Relaxed surfaces of Cu3Ga5As2Te6 (I-43m)

Miller indices refer to the conventional cell with roughly a = 11.8 Å. A slab's termination, or an adsorbate's site, needn't be the most stable one. Unless it was free, the lattice is the bulk crystal's, which may come from another functional.

A (110) slab (8 As, 12 Cu, 20 Ga and 24 Te atoms), relaxed in r2SCAN+rVV10 with the first 32 atoms held:
64
Lattice="10.2289 0 0 -3.4096 9.6439 0 0 0 28.964" pbc="T T F"
Ga 5.164 0 11.347
As 7.688 0 11.347
Ga 1.619 2.29 11.347
Te 4.259 2.466 11.347
Te 0.905 4.837 11.347
Ga -1.721 4.869 11.347
As -2.563 7.248 11.347
Ga 5.2 7.354 11.347
Ga 8.61 1.145 13.33
Ga -1.791 8.499 13.33
As 0.847 1.198 13.421
Cu 5.114 3.616 13.435
Cu 1.705 6.027 13.435
Te 4.237 5.992 13.4
Te 7.647 3.604 13.482
Te 0.849 8.411 13.482
Cu 5.114 0 15.523
Te 7.647 0.047 15.536
Ga 1.688 2.387 15.482
Te 4.315 2.403 15.509
Cu -1.705 4.822 15.523
Te 0.828 4.869 15.509
Te -2.505 7.225 15.536
Ga 5.098 7.209 15.563
Te 0.828 1.17 17.645
Cu 8.524 1.205 17.611
Te 7.669 3.589 17.563
As 4.257 6.02 17.624
Cu -1.705 8.438 17.611
Te 0.828 8.426 17.563
Ga 5.029 3.677 17.715
Ga 1.791 5.967 17.715
Te 4.283 2.478 6.822
Te 0.908 4.864 6.822
Te 7.745 0.216 7.065
Te -2.378 7.374 7.065
Cu 5.321 0.429 7.732
Ga 1.908 2.699 7.674
Cu -1.369 5.159 7.732
Ga 5.391 7.624 7.752
Cu 4.984 3.445 9.088
Cu 1.586 5.847 9.088
Te 7.561 3.641 9.213
Te 0.912 8.343 9.213
As 0.841 1.19 9.328
Te 4.2 5.94 9.294
Ga 8.593 1.222 9.375
Ga -1.712 8.509 9.375
Ga 5.118 0.009 19.736
Te 7.742 0.012 19.719
As 4.224 2.363 19.655
Ga -1.698 4.828 19.736
As 0.82 4.77 19.655
Ga 5.013 7.09 19.726
Te -2.569 7.304 19.719
Ga 1.738 2.457 19.787
Ga 5.189 3.944 21.196
Ga 1.989 6.207 21.196
Cu 8.827 1.579 21.327
Cu -1.453 8.849 21.327
As 4.29 6.068 21.868
Te 1 1.415 22.014
Te 7.665 3.707 21.975
Te 0.94 8.462 21.975

A (110) slab (8 As, 12 Cu, 20 Ga and 24 Te atoms), relaxed in r2SCAN+rVV10:
64
Lattice="10.2289 0 0 -3.4096 9.6439 0 0 0 30.9905" pbc="T T F"
Te 0.794 4.844 6.679
Te 7.209 7.027 7.544
Cu -1.418 5.128 7.824
Ga 2.553 3.402 8.027
Te 4.697 6.337 8.87
Cu 1.053 5.858 8.956
Te 0.809 8.405 8.979
As 0.918 1.206 9.217
Te 7.442 3.441 9.166
Cu 4.671 3.827 9.232
Ga -1.808 8.474 9.443
Ga 8.829 1.327 9.818
Te 0.904 4.762 11.234
Ga 1.671 9.541 11.184
Te 4.235 2.414 11.317
Ga 8.47 4.802 11.275
Ga 5.291 7.276 11.278
Ga 1.588 2.173 11.374
As -2.499 7.201 11.422
As 4.234 9.524 11.362
Te 4.238 5.921 13.291
Cu 1.698 5.975 13.318
Ga 8.587 1.063 13.353
Cu 5.138 3.55 13.385
Ga -1.762 8.442 13.394
Te 0.875 8.371 13.422
As 0.83 1.128 13.47
Te 7.665 3.546 13.455
Te 4.308 2.327 15.436
Te 0.838 4.809 15.417
Ga 1.675 2.317 15.514
Cu 8.541 4.755 15.505
Ga 5.084 7.139 15.477
Cu 1.722 9.577 15.485
Te -2.512 7.149 15.554
Te 4.248 9.631 15.573
As 4.24 5.95 17.52
Te 0.846 8.368 17.536
Te 7.694 3.549 17.568
Ga 5.057 3.62 17.596
Ga 1.768 5.885 17.638
Cu -1.681 8.372 17.606
Te 0.829 1.099 17.7
Cu 8.517 1.153 17.673
As 4.32 2.379 19.569
As 0.824 4.702 19.628
Ga 4.998 6.995 19.616
Ga 1.881 2.454 19.713
Te 7.644 7.236 19.673
Ga 1.651 9.624 19.715
Ga 8.49 4.719 19.807
Te 4.314 9.584 19.757
Ga 2.01 6.149 21.172
Ga 5.012 3.652 21.548
As 4.328 6.028 21.773
Te 0.623 8.263 21.825
Cu -2.148 8.649 21.759
Cu 7.872 1.036 22.035
Te 7.628 3.583 22.011
Te 1.288 1.515 22.121
Ga 5.962 8.224 22.964
Cu 5.401 0.306 23.166
Te 3.8 2.205 23.446
Te 7.613 0.022 24.312

A (211) slab (12 As, 18 Cu, 30 Ga and 36 Te atoms), relaxed in r2SCAN+rVV10 with the first 32 atoms held:
96
Lattice="10.2289 0 0 0 16.7038 0 0 0 27.6281" pbc="T T F"
Cu 1.705 2.088 12.013
Te 4.237 2.054 11.977
As 4.257 6.277 12.005
Ga 1.791 6.369 11.952
Ga 1.791 10.335 11.952
As 4.257 10.426 12.005
Cu 1.705 14.616 12.013
Te 4.237 14.65 11.977
Ga 5.029 8.352 13.097
As 7.666 0 13.234
Ga 5.098 4.217 13.195
Te 7.724 4.189 13.21
Ga 5.098 12.487 13.195
Te 7.724 12.514 13.21
Ga 5.2 0 13.339
Te 7.669 8.352 13.273
Te 0.849 2.135 14.396
Te 0.828 6.216 14.412
Cu 8.524 6.264 14.424
Cu 8.524 10.44 14.424
Te 0.828 10.487 14.412
Te 0.849 14.568 14.396
Ga 8.438 1.983 14.484
Ga 8.438 14.721 14.484
Ga 1.755 0 15.629
As 4.279 0 15.629
Cu 1.705 4.176 15.629
Te 4.315 8.352 15.644
Cu 1.705 12.528 15.629
Te 4.237 4.189 15.676
Ga 1.688 8.352 15.676
Te 4.237 12.514 15.676
Te 1.122 6.292 6.911
Te 1.122 10.411 6.911
As 1.137 2.116 6.96
As 1.137 14.588 6.96
Ga 9.379 1.232 7.88
Cu 9.166 6.386 7.897
Cu 9.166 10.318 7.897
Ga 9.379 15.471 7.88
Ga 1.955 0 8.053
Te 4.511 0 8.229
Ga 1.811 4.084 8.275
Te 4.44 4.184 8.28
As 4.324 8.352 8.282
Te 4.44 12.52 8.28
Ga 1.811 12.62 8.275
Ga 1.904 8.352 8.441
Cu 5.076 2.072 9.555
Ga 4.876 6.413 9.6
Ga 4.876 10.291 9.6
Cu 5.076 14.632 9.555
Te 7.664 2.149 9.652
Te 7.58 6.226 9.699
Te 7.58 10.478 9.699
Te 7.664 14.555 9.652
Te 0.944 0 10.78
Te 0.898 4.176 10.804
Cu 8.601 4.186 10.822
As 0.907 8.352 10.765
Ga 8.639 8.352 10.821
Te 0.898 12.528 10.804
Cu 8.601 12.518 10.822
Ga 8.54 0 10.904
Ga 5.261 1.993 16.712
Te 7.586 6.286 16.733
Te 7.586 10.418 16.733
Ga 5.261 14.71 16.712
As 7.716 2.105 16.891
Cu 5.053 6.268 16.935
Cu 5.053 10.436 16.935
As 7.716 14.599 16.891
Ga 8.468 0 17.984
Te 0.804 4.167 18.02
As 0.713 8.352 17.955
Te 0.804 12.536 18.02
Te 0.926 0 18.148
Ga 8.478 8.352 18.098
Ga 8.359 4.251 18.203
Ga 8.359 12.453 18.203
Cu 2.005 2.148 18.751
Cu 2.005 14.556 18.751
Ga 1.448 6.405 19.24
Ga 1.448 10.299 19.24
Te 4.429 2.228 19.319
Te 4.429 14.476 19.319
Te 4.113 6.179 19.353
Te 4.113 10.525 19.353
Ga 5.452 8.352 19.687
Ga 5.647 0 19.885
Cu 5.75 4.302 19.866
Cu 5.75 12.401 19.866
As 7.725 8.352 20.435
Te 8.039 0 20.582
Te 7.91 5.225 20.61
Te 7.91 11.478 20.61

A (111) slab (16 As, 24 Cu, 40 Ga and 48 Te atoms), relaxed in r2SCAN+rVV10 with the first 64 atoms held:
128
Lattice="16.7038 0 0 8.3519 14.4659 0 0 0 25.4519" pbc="T T F"
Te 14.65 5.992 10.54
Te 18.758 5.992 10.54
Te 12.514 9.691 10.54
Te 20.893 9.691 10.54
Te 14.568 13.248 10.54
Te 18.839 13.248 10.54
Te 4.163 2.403 10.617
As 8.352 2.427 10.559
Te 12.541 2.403 10.617
Te 16.704 2.466 10.561
As 6.277 6.02 10.559
As 10.426 6.02 10.559
As 16.704 9.644 10.581
Te 8.352 9.659 10.617
Te 10.487 13.233 10.561
Te 22.92 13.233 10.561
Ga 6.369 3.677 11.331
Ga 10.335 3.677 11.331
Ga 8.352 7.112 11.331
Cu 4.176 0 11.417
Ga 8.352 0.047 11.4
Cu 12.528 0 11.417
Cu 2.088 3.616 11.417
Cu 14.616 3.616 11.417
Ga 4.217 7.209 11.4
Ga 12.487 7.209 11.4
Cu 6.264 10.849 11.417
Cu 10.44 10.849 11.417
Ga 0 0 11.467
Ga 16.704 7.354 11.503
Ga 14.721 10.789 11.503
Ga 18.687 10.789 11.503
Te 4.189 0.047 13.949
Te 12.514 0.047 13.949
Te 2.135 3.604 13.949
Te 14.568 3.604 13.949
Te 6.298 10.814 13.949
Te 10.406 10.814 13.949
As 0 0 13.991
Te 8.352 0.015 14.027
Te 6.216 3.589 13.971
Te 10.487 3.589 13.971
Te 4.189 7.225 14.027
Te 12.514 7.225 14.027
As 16.704 7.248 13.969
Te 8.352 7.288 13.971
As 14.629 10.842 13.969
As 18.778 10.842 13.969
Ga 14.721 8.499 14.741
Ga 18.687 8.499 14.741
Ga 16.704 11.934 14.741
Cu 6.264 1.205 14.827
Cu 10.44 1.205 14.827
Cu 4.176 4.822 14.827
Cu 12.528 4.822 14.827
Ga 16.704 4.869 14.81
Cu 6.264 8.438 14.827
Cu 10.44 8.438 14.827
Ga 12.568 12.031 14.81
Ga 20.839 12.031 14.81
Ga 1.983 1.145 14.912
Ga 14.721 1.145 14.912
Ga 8.352 4.822 14.876
Ga 8.352 12.176 14.912
As 2.061 1.19 6.947
As 14.643 1.19 6.947
As 8.352 12.086 6.947
Te 6.281 1.201 7.056
Te 10.423 1.201 7.056
Te 4.181 4.839 7.056
As 8.352 4.822 7.077
Te 12.523 4.839 7.056
Te 6.252 8.426 7.056
Te 10.452 8.426 7.056
Te 14.597 8.428 7.128
Te 18.81 8.428 7.128
Te 16.704 12.076 7.128
Te 16.704 4.8 7.175
Te 12.509 12.066 7.175
Te 20.899 12.066 7.175
Ga 16.704 2.207 7.856
Ga 4.009 2.315 7.927
Ga 12.694 2.315 7.927
Ga 8.352 9.836 7.927
Ga 10.263 13.362 7.856
Ga 23.144 13.362 7.856
Cu 14.613 6.021 7.964
Cu 18.795 6.021 7.964
Cu 12.521 9.645 7.964
Cu 20.887 9.645 7.964
Cu 14.611 13.266 7.964
Cu 18.796 13.266 7.964
Ga 8.352 2.577 8.065
Ga 6.407 5.945 8.065
Ga 10.296 5.945 8.065
Ga 16.704 9.644 8.091
As 2.197 1.269 17.415
Te 6.105 1.285 17.439
Te 10.599 1.285 17.439
As 14.506 1.269 17.415
Te 4.165 4.645 17.439
Te 12.539 4.645 17.439
As 8.352 4.822 17.369
Te 6.412 8.536 17.439
Te 10.292 8.536 17.439
Te 14.712 8.494 17.371
Te 18.696 8.494 17.371
As 8.352 11.929 17.415
Te 16.704 11.944 17.371
Te 16.704 4.811 17.524
Te 12.518 12.06 17.524
Te 20.889 12.06 17.524
Ga 16.704 2.194 17.575
Cu 14.531 6.052 17.582
Cu 18.876 6.052 17.582
Cu 12.507 9.559 17.582
Cu 20.901 9.559 17.582
Cu 14.679 13.321 17.582
Cu 18.728 13.321 17.582
Ga 10.252 13.369 17.575
Ga 23.155 13.369 17.575
Ga 8.352 2.404 17.652
Ga 6.258 6.031 17.652
Ga 10.446 6.031 17.652
Ga 16.704 9.644 19.059
Ga 4.094 2.364 19.221
Ga 12.609 2.364 19.221
Ga 8.352 9.738 19.221

A (321) slab (16 As, 24 Cu, 40 Ga and 48 Te atoms), relaxed in r2SCAN+rVV10 with the first 48 atoms held:
128
Lattice="10.2289 0 0 -3.4096 25.5154 0 0 0 26.296" pbc="T T F"
Cu 1.705 0.911 11.195
Te 4.237 0.884 11.154
As 0.869 7.29 11.195
Ga 8.574 7.29 11.195
Te 7.647 13.625 11.174
Cu 5.114 13.669 11.195
Ga 1.688 20.012 11.164
Te 4.315 20.036 11.185
Ga 1.791 5.126 11.944
As 4.257 5.027 11.979
Te 0.828 11.395 12.033
Cu 8.524 11.391 11.984
Cu 5.114 17.77 11.984
Te 7.647 17.819 11.981
As 4.257 24.146 11.999
Ga 1.791 24.126 12.103
Ga 1.791 9.021 12.694
Te -2.56 21.829 12.737
Te 7.724 2.748 12.768
Ga 5.098 2.778 12.758
As 4.257 9.101 12.763
Ga -1.721 15.483 12.819
Te 0.905 15.489 12.788
Ga 5.029 21.962 12.853
Ga 5.029 6.857 13.443
Te 0.849 0.507 13.544
Te 4.237 13.253 13.534
Ga 8.438 0.341 13.602
Te 7.669 6.824 13.616
Cu 1.705 13.213 13.562
Cu -1.705 19.592 13.562
Te 0.828 19.57 13.606
Te 0.828 4.512 14.331
Ga 5.098 10.9 14.321
Te 7.724 10.924 14.342
Te 4.237 17.287 14.311
Cu 8.524 4.556 14.352
Cu 1.705 17.314 14.352
Ga -1.655 23.693 14.352
As 0.869 23.693 14.352
Cu 1.705 2.278 15.141
Te 0.828 8.706 15.138
Cu 8.524 8.657 15.141
As 4.257 21.429 15.136
Ga 1.791 21.529 15.101
Te 4.237 2.282 15.19
As 7.666 15.033 15.156
Ga 5.2 15.013 15.26
Te 7.995 12.712 6.905
Te 1.045 6.171 6.991
Te 4.483 18.764 7.053
Te 0.859 24.492 7.211
Te 4.453 22.719 7.781
Te 0.751 10.106 7.902
As 7.9 16.613 7.904
Ga 2.198 19.95 7.887
Te 4.375 3.518 7.97
Cu 9.094 5.944 7.983
Cu 1.98 22.364 8.153
Ga -1.135 23.175 8.188
Cu 6.174 11.896 8.258
Ga 1.966 4.204 8.375
Cu 8.536 10.742 8.36
Ga 5.597 16.955 8.499
Te 7.574 1.307 8.57
As 0.929 14.285 8.595
Te -2.391 20.679 8.586
Cu 5.031 1.012 8.706
As 4.238 7.779 8.699
Ga -1.527 14.429 8.805
Cu 5.253 20.541 8.787
Ga 1.817 7.926 8.975
Ga 1.482 12.075 9.504
Ga -1.474 18.254 9.502
Ga 4.854 5.617 9.628
As 0.994 18.308 9.557
Ga 4.843 24.546 9.561
Te -2.723 24.782 9.561
Te 7.531 5.353 9.71
Te 4.205 11.796 9.711
Ga 1.578 15.963 10.205
Cu 8.359 2.985 10.293
Te 0.734 3.183 10.426
Ga 4.93 9.343 10.407
Te 7.599 9.608 10.39
Cu -1.799 22.467 10.419
Te 4.246 15.923 10.463
Te 0.804 22.347 10.465
Ga 1.755 25.446 15.846
Te 4.345 6.295 15.943
Ga 1.723 6.405 15.935
Te 0.771 12.602 15.873
Te -2.526 19.032 15.924
As 4.241 25.399 15.872
Ga 8.349 12.877 16.039
Ga 5.072 19.181 15.967
Te 7.492 4.113 16.736
Ga 5.076 23.188 16.664
Te 4.091 10.468 16.79
Te 0.776 16.892 16.758
Te -2.503 23.243 16.82
Ga 8.684 1.841 16.874
Cu 5.336 8.342 16.93
Ga -1.938 16.601 16.942
Cu 4.851 4.008 16.987
Cu 1.449 10.393 17.002
Ga 1.91 14.604 16.966
Cu -1.523 20.987 17.01
As 4.284 14.535 17.549
Te 0.888 1.837 17.646
Te 7.704 8.178 17.612
Te 0.895 20.86 17.567
Ga 9.067 5.974 17.675
Ga 5.534 12.407 17.74
Cu 2.133 18.688 17.793
Cu -1.288 25.191 17.755
As 1.103 6.282 18.325
As 7.824 12.566 18.43
Te 1.084 25.341 18.44
Ga 2.058 4.097 18.455
Ga -1.241 10.368 18.458
Ga 5.573 16.414 18.518
Te 4.479 18.773 18.533
Ga 2.107 22.981 18.461
As 7.727 15.851 19.132
Te 4.517 22.78 19.173
Te 4.253 3.493 19.385
Te 0.991 10.006 19.455
